Relaxed structures: I4/mmm TiAl3(001) on F-43m InP(100)

5 cells of TiAl3(001) on 4 of InP(100), with [2-10] along [01-1]; the film is strained by −2.4% and −2.4% in the plane and +0.9% along its normal. The learned potential PET-MAD placed the film on the substrate, for up to three pairs of terminations. DFT then relaxed up to 6 Å on each side of the interface, with the rest of the substrate held and the rest of the film rigid, and the same atoms of each slab alone.

The interface (45 Al, 32 In, 32 P and 15 Ti atoms), relaxed in r2SCAN+rVV10:
124
Lattice="0 8.3241 0 -8.3241 0 0 0 0 50.4" pbc="T T F"
P -4.158 2.026 7.345
P -8.32 6.188 7.345
In -5.768 2.087 9.167
In -2.56 2.091 9.177
In -1.606 6.25 9.167
In -6.722 6.253 9.177
P -6.248 0.008 10.579
P -2.081 0.005 10.575
P -6.243 4.167 10.575
P -2.086 4.17 10.579
In -0.003 0.025 12.074
In -0.002 4.137 12.07
In -4.165 4.187 12.074
In -4.164 8.3 12.07
P -4.162 2.081 13.538
P 0 2.081 13.538
P -4.162 6.243 13.538
P 0 6.243 13.538
In -6.243 2.081 15.01
In -2.081 2.081 15.01
In -6.243 6.243 15.01
In -2.081 6.243 15.01
P -6.243 0 16.481
P -2.081 0 16.481
P -6.243 4.162 16.481
P -2.081 4.162 16.481
In -4.162 0 17.953
In 0 0 17.953
In -4.162 4.162 17.953
In 0 4.162 17.953
P -4.162 2.081 19.424
P 0 2.081 19.424
P -4.162 6.243 19.424
P 0 6.243 19.424
In -6.243 2.081 20.896
In -2.081 2.081 20.896
In -6.243 6.243 20.896
In -2.081 6.243 20.896
P -6.243 0 22.367
P -2.081 0 22.367
P -6.243 4.162 22.367
P -2.081 4.162 22.367
In -4.162 0 23.839
In 0 0 23.839
In -4.162 4.162 23.839
In 0 4.162 23.839
P -4.162 2.081 25.31
P 0 2.081 25.31
P -4.162 6.243 25.31
P 0 6.243 25.31
In -6.285 2.07 26.798
In -2.039 2.097 26.798
In -2.113 6.208 26.79
In -6.211 6.284 26.79
P -6.231 4.183 28.237
P -2.096 8.309 28.237
P -6.348 0.011 28.3
P -1.977 4.157 28.3
In -4.182 0.36 29.667
In -4.144 3.812 29.666
In -8.204 4.701 29.839
In -0.122 7.795 29.839
P -0.002 2.086 30.739
P -4.165 6.248 30.795
Al -4.165 2.087 32.058
Ti -1.634 1.24 32.333
Ti -6.695 2.933 32.333
Ti -0.003 6.248 32.345
Al -7.447 0.42 32.428
Al -0.883 3.753 32.428
Ti -3.357 4.597 32.4
Al -5.854 5.428 32.401
Al -2.475 7.069 32.401
Ti -4.973 7.9 32.399
Al -3.32 0.424 34.511
Al -5.809 1.255 34.515
Al -0.003 2.087 34.543
Al -2.521 2.918 34.515
Al -5.01 3.748 34.511
Al -7.514 4.585 34.54
Al -4.165 6.248 34.546
Al -0.816 7.912 34.54
Al -1.676 5.421 34.558
Al -6.654 7.076 34.558
Ti -7.495 0.421 36.687
Al -1.671 1.258 36.666
Ti -4.165 2.086 36.669
Al -6.659 2.914 36.666
Ti -0.835 3.752 36.687
Al -3.335 4.582 36.669
Ti -5.834 5.412 36.692
Al -0.003 6.248 36.695
Ti -2.495 7.084 36.692
Al -4.995 7.914 36.669
Al -3.332 0.421 38.827
Al -5.83 1.253 38.826
Al -0.003 2.086 38.827
Al -2.501 2.918 38.826
Al -4.997 3.751 38.827
Al -7.495 4.583 38.826
Al -1.668 5.415 38.827
Al -4.165 6.248 38.826
Al -6.662 7.08 38.827
Al -0.836 7.913 38.826
Al -7.495 0.423 40.945
Al -4.165 2.088 40.945
Al -0.836 3.752 40.945
Al -5.83 5.417 40.945
Al -2.501 7.082 40.945
Ti -1.667 1.255 40.992
Ti -6.661 2.92 40.992
Ti -3.331 4.585 40.992
Ti -0.002 6.249 40.992
Ti -4.996 7.914 40.992
Al -3.335 0.424 43.075
Al -5.832 1.258 43.078
Al -0.005 2.089 43.075
Al -2.503 2.923 43.078
Al -5 3.754 43.075
Al -7.497 4.588 43.078
Al -1.67 5.419 43.075
Al -4.168 6.252 43.078
Al -6.665 7.084 43.075
Al -0.838 7.917 43.078

The strained slab of I4/mmm TiAl3(001) alone (45 Al and 15 Ti atoms), relaxed in r2SCAN+rVV10:
60
Lattice="0 8.3241 0 -8.3241 0 0 0 0 24" pbc="T T F"
Al -7.495 0.417 6.542
Al -4.166 2.082 6.542
Al -0.836 3.746 6.542
Al -5.83 5.411 6.542
Al -2.501 7.076 6.542
Ti -1.668 1.249 6.691
Ti -6.663 2.914 6.691
Ti -3.333 4.579 6.691
Ti -0.004 6.244 6.691
Ti -4.998 7.909 6.691
Al -3.333 0.417 8.797
Al -5.83 1.249 8.797
Al -0.003 2.082 8.797
Al -2.501 2.914 8.797
Al -4.998 3.746 8.797
Al -7.495 4.579 8.797
Al -1.668 5.411 8.797
Al -4.165 6.244 8.797
Al -6.663 7.076 8.797
Al -0.836 7.909 8.797
Al -1.668 1.249 10.938
Al -6.663 2.914 10.938
Al -3.333 4.579 10.938
Al -0.003 6.244 10.938
Al -4.998 7.908 10.938
Ti -7.495 0.417 10.982
Ti -4.165 2.082 10.982
Ti -0.836 3.746 10.982
Ti -5.83 5.411 10.982
Ti -2.501 7.076 10.982
Al -3.333 0.416 13.119
Al -5.831 1.249 13.118
Al -0.003 2.081 13.119
Al -2.501 2.914 13.118
Al -4.998 3.746 13.119
Al -7.496 4.578 13.118
Al -1.668 5.411 13.119
Al -4.166 6.243 13.118
Al -6.663 7.076 13.119
Al -0.836 7.908 13.118
Al -7.496 0.418 15.236
Al -4.166 2.083 15.236
Al -0.836 3.748 15.236
Al -5.831 5.413 15.236
Al -2.501 7.077 15.236
Ti -1.667 1.25 15.284
Ti -6.662 2.915 15.284
Ti -3.332 4.58 15.284
Ti -0.002 6.245 15.284
Ti -4.997 7.91 15.284
Al -3.335 0.42 17.367
Al -5.833 1.253 17.37
Al -0.006 2.085 17.367
Al -2.503 2.918 17.37
Al -5 3.75 17.367
Al -7.498 4.583 17.37
Al -1.671 5.414 17.367
Al -4.168 6.248 17.37
Al -6.665 7.079 17.367
Al -0.838 7.913 17.37

The interface (45 Al, 32 In, 32 P and 15 Ti atoms), relaxed in r2SCAN+rVV10:
124
Lattice="0 8.3241 0 -8.3241 0 0 0 0 48" pbc="T T F"
In -0.001 0.005 7.065
In -4.163 4.167 7.065
P -4.161 1.784 7.27
P 0.001 2.387 7.273
P -8.323 5.946 7.27
P -4.161 6.549 7.273
In -6.242 2.08 8.825
In -2.084 2.08 8.826
In -6.247 6.242 8.826
In -2.08 6.242 8.825
P -6.236 4.16 10.314
P -2.088 4.161 10.314
P -6.25 8.323 10.314
P -2.074 8.322 10.314
In -4.162 0 11.777
In 0 0 11.777
In -4.162 4.162 11.777
In 0 4.162 11.777
P -4.162 2.081 13.249
P 0 2.081 13.249
P -4.162 6.243 13.249
P 0 6.243 13.249
In -6.243 2.081 14.72
In -2.081 2.081 14.72
In -6.243 6.243 14.72
In -2.081 6.243 14.72
P -6.243 0 16.192
P -2.081 0 16.192
P -6.243 4.162 16.192
P -2.081 4.162 16.192
In -4.162 0 17.663
In 0 0 17.663
In -4.162 4.162 17.663
In 0 4.162 17.663
P -4.162 2.081 19.135
P 0 2.081 19.135
P -4.162 6.243 19.135
P 0 6.243 19.135
In -6.243 2.081 20.606
In -2.081 2.081 20.606
In -6.243 6.243 20.606
In -2.081 6.243 20.606
P -6.243 0 22.078
P -2.081 0 22.078
P -6.243 4.162 22.078
P -2.081 4.162 22.078
In -4.162 0 23.549
In 0 0 23.549
In -4.162 4.162 23.549
In 0 4.162 23.549
P -8.315 2.05 25.028
P -4.139 2.098 24.985
P -8.197 6.282 25.028
P -4.093 6.215 25.06
In -2.075 1.961 26.511
In -6.186 2.151 26.475
In -1.93 6.126 26.534
In -6.107 6.384 26.67
In -7.327 4.293 28.036
In -3.179 8.23 28.05
P -1.648 4.005 28.096
P -5.837 0.303 28.353
P -4.669 3.296 28.669
P -0.496 7.284 28.729
Al -1.506 0.731 30.238
Al -6.519 2.374 30.225
Ti -0.649 3.251 30.23
Ti -4.068 1.501 30.259
Ti -5.633 4.814 30.331
Ti -2.304 6.515 30.284
Al -4.817 7.3 30.347
Ti -7.305 8.24 30.305
Al -3.131 3.996 30.378
Al -8.105 5.726 30.434
Al -5.673 0.707 32.45
Al -3.163 8.192 32.436
Al -8.168 1.538 32.47
Al -2.335 2.362 32.459
Al -4.828 3.181 32.472
Al -7.312 4.007 32.481
Al -1.484 4.877 32.467
Al -3.974 5.682 32.468
Al -6.486 6.51 32.48
Al -0.671 7.38 32.484
Ti -1.5 0.706 34.601
Al -3.996 1.53 34.596
Ti -6.492 2.36 34.605
Al -0.661 3.196 34.606
Ti -3.153 4.027 34.611
Al -5.65 4.859 34.617
Ti -8.151 5.691 34.618
Al -2.33 6.529 34.601
Ti -4.833 7.361 34.611
Al -7.328 8.192 34.606
Al -5.657 0.7 36.754
Al -8.155 1.532 36.753
Al -2.328 2.364 36.754
Al -4.826 3.197 36.753
Al -7.322 4.029 36.754
Al -1.496 4.861 36.753
Al -3.993 5.694 36.754
Al -6.49 6.526 36.753
Al -0.663 7.359 36.754
Al -3.161 8.191 36.753
Al -1.496 0.701 38.872
Ti -3.992 1.533 38.919
Al -6.491 2.366 38.872
Ti -0.662 3.198 38.919
Al -3.161 4.031 38.872
Ti -5.657 4.863 38.919
Al -8.155 5.696 38.872
Ti -2.327 6.528 38.919
Al -4.826 7.36 38.872
Ti -7.321 8.193 38.919
Al -5.66 0.703 41.002
Al -8.157 1.536 41.005
Al -2.33 2.368 41.002
Al -4.828 3.201 41.005
Al -7.325 4.033 41.002
Al -1.498 4.866 41.005
Al -3.995 5.697 41.002
Al -6.493 6.531 41.005
Al -0.666 7.362 41.002
Al -3.163 8.196 41.005

The interface (45 Al, 32 In, 32 P and 15 Ti atoms), relaxed in r2SCAN+rVV10:
124
Lattice="0 8.3241 0 -8.3241 0 0 0 0 50.4" pbc="T T F"
P -4.158 2.026 7.349
P -8.32 6.188 7.349
In -5.768 2.087 9.172
In -2.56 2.091 9.182
In -1.606 6.25 9.172
In -6.722 6.253 9.182
P -6.248 0.008 10.583
P -2.081 0.005 10.58
P -6.243 4.167 10.58
P -2.086 4.17 10.583
In -0.003 0.025 12.078
In -0.002 4.137 12.074
In -4.165 4.187 12.078
In -4.164 8.3 12.074
P -4.162 2.081 13.543
P 0 2.081 13.543
P -4.162 6.243 13.543
P 0 6.243 13.543
In -6.243 2.081 15.014
In -2.081 2.081 15.014
In -6.243 6.243 15.014
In -2.081 6.243 15.014
P -6.243 0 16.486
P -2.081 0 16.486
P -6.243 4.162 16.486
P -2.081 4.162 16.486
In -4.162 0 17.957
In 0 0 17.957
In -4.162 4.162 17.957
In 0 4.162 17.957
P -4.162 2.081 19.429
P 0 2.081 19.429
P -4.162 6.243 19.429
P 0 6.243 19.429
In -6.243 2.081 20.9
In -2.081 2.081 20.9
In -6.243 6.243 20.9
In -2.081 6.243 20.9
P -6.243 0 22.372
P -2.081 0 22.372
P -6.243 4.162 22.372
P -2.081 4.162 22.372
In -4.162 0 23.843
In 0 0 23.843
In -4.162 4.162 23.843
In 0 4.162 23.843
P -4.162 2.081 25.315
P 0 2.081 25.315
P -4.162 6.243 25.315
P 0 6.243 25.315
In -6.282 2.099 26.783
In -2.042 2.067 26.783
In -6.203 6.205 26.792
In -2.121 6.28 26.793
P -2.132 4.163 28.208
P -6.199 8.322 28.199
P -2.022 0.019 28.309
P -6.301 4.145 28.316
In -4.149 0.454 29.701
In -4.18 3.7 29.719
In -0.125 4.632 29.714
In -8.203 7.842 29.709
P -4.144 6.249 30.685
P -8.302 2.072 30.836
Al -4.138 2.072 32.248
Al -8.302 6.237 32.209
Al -1.658 1.226 32.426
Al -6.622 2.919 32.425
Al -3.286 4.579 32.44
Al -5.763 5.428 32.385
Al -2.518 7.045 32.384
Al -4.994 7.894 32.436
Al -7.442 0.39 32.458
Al -0.838 3.756 32.456
Ti -5.785 1.264 34.421
Ti -2.494 2.884 34.423
Ti -7.461 4.593 34.411
Ti -0.818 7.877 34.412
Al -3.31 0.4 34.513
Al -8.302 2.073 34.537
Al -4.969 3.745 34.513
Al -1.638 5.391 34.511
Ti -4.14 6.234 34.497
Al -6.641 7.079 34.511
Al -7.477 0.411 36.62
Al -1.645 1.244 36.619
Al -4.14 2.074 36.616
Al -6.635 2.904 36.62
Al -0.803 3.736 36.62
Al -3.307 4.566 36.615
Al -5.806 5.406 36.608
Al -8.302 6.236 36.609
Al -2.474 7.064 36.609
Al -4.973 7.905 36.614
Ti -3.307 0.409 38.746
Ti -8.302 2.074 38.746
Ti -4.972 3.738 38.746
Ti -1.643 5.403 38.746
Ti -6.637 7.068 38.746
Al -5.806 1.241 38.803
Al -2.477 2.906 38.803
Al -7.471 4.571 38.803
Al -4.141 6.235 38.803
Al -0.812 7.9 38.803
Al -7.47 0.41 40.954
Al -1.644 1.243 40.954
Al -4.14 2.075 40.954
Al -6.638 2.908 40.954
Al -0.81 3.74 40.954
Al -3.309 4.572 40.954
Al -5.805 5.404 40.954
Al -8.303 6.237 40.954
Al -2.475 7.069 40.954
Al -4.974 7.902 40.954
Ti -5.806 1.241 43.039
Ti -2.476 2.906 43.039
Ti -7.471 4.571 43.039
Ti -4.141 6.236 43.039
Ti -0.811 7.901 43.039
Al -3.309 0.41 43.12
Al -8.304 2.075 43.12
Al -4.974 3.739 43.12
Al -1.644 5.404 43.12
Al -6.639 7.069 43.12

The strained slab of I4/mmm TiAl3(001) alone (45 Al and 15 Ti atoms), relaxed in r2SCAN+rVV10:
60
Lattice="0 8.3241 0 -8.3241 0 0 0 0 24" pbc="T T F"
Al -7.469 0.406 6.652
Al -1.641 1.239 6.652
Al -4.139 2.071 6.652
Al -6.636 2.904 6.652
Al -0.809 3.736 6.652
Al -3.306 4.568 6.652
Al -5.804 5.401 6.652
Al -8.301 6.233 6.652
Al -2.474 7.066 6.652
Al -4.971 7.898 6.652
Ti -5.803 1.238 8.69
Ti -2.474 2.903 8.69
Ti -7.468 4.568 8.69
Ti -4.139 6.233 8.69
Ti -0.809 7.898 8.69
Al -3.306 0.406 8.768
Al -8.301 2.071 8.768
Al -4.971 3.736 8.768
Al -1.641 5.4 8.768
Al -6.636 7.065 8.768
Al -7.469 0.406 10.866
Al -1.642 1.238 10.866
Al -4.139 2.071 10.866
Al -6.636 2.903 10.866
Al -0.809 3.736 10.866
Al -3.306 4.568 10.866
Al -5.804 5.401 10.866
Al -8.301 6.233 10.866
Al -2.474 7.065 10.866
Al -4.971 7.897 10.866
Ti -3.306 0.406 12.996
Ti -8.301 2.071 12.996
Ti -4.971 3.735 12.996
Ti -1.641 5.4 12.996
Ti -6.636 7.065 12.996
Al -5.805 1.238 13.053
Al -2.475 2.903 13.053
Al -7.47 4.568 13.053
Al -4.14 6.232 13.053
Al -0.811 7.897 13.053
Al -7.469 0.407 15.204
Al -1.643 1.24 15.204
Al -4.139 2.072 15.204
Al -6.637 2.905 15.204
Al -0.809 3.737 15.204
Al -3.308 4.569 15.204
Al -5.804 5.402 15.204
Al -8.302 6.234 15.204
Al -2.474 7.066 15.204
Al -4.973 7.899 15.204
Ti -5.805 1.238 17.289
Ti -2.475 2.903 17.289
Ti -7.469 4.568 17.289
Ti -4.14 6.233 17.289
Ti -0.81 7.898 17.289
Al -3.308 0.407 17.37
Al -8.303 2.071 17.37
Al -4.973 3.736 17.37
Al -1.643 5.401 17.37
Al -6.638 7.066 17.37
